Relaxed crystal structures

Mg2Cd3Se5 (Cmc21), relaxed in r2SCAN+rVV10:
{"group": "Cmc2_1", "cell": {"a": 4.274, "b": 36.915, "c": 6.953}, "sites": [["Cd", "4a", 0, 0.0661, 0.0012], ["Cd", "4a", 0, 0.2666, 0], ["Mg", "4a", 0, 0.467, -0.0005], ["Mg", "4a", 0, 0.6657, -0.0004], ["Cd", "4a", 0, 0.8674, 0.0023], ["Se", "4a", 0, 0.0646, 0.3827], ["Se", "4a", 0, 0.2687, 0.3801], ["Se", "4a", 0, 0.468, 0.3689], ["Se", "4a", 0, 0.6663, 0.3685], ["Se", "4a", 0, 0.8659, 0.383]]}
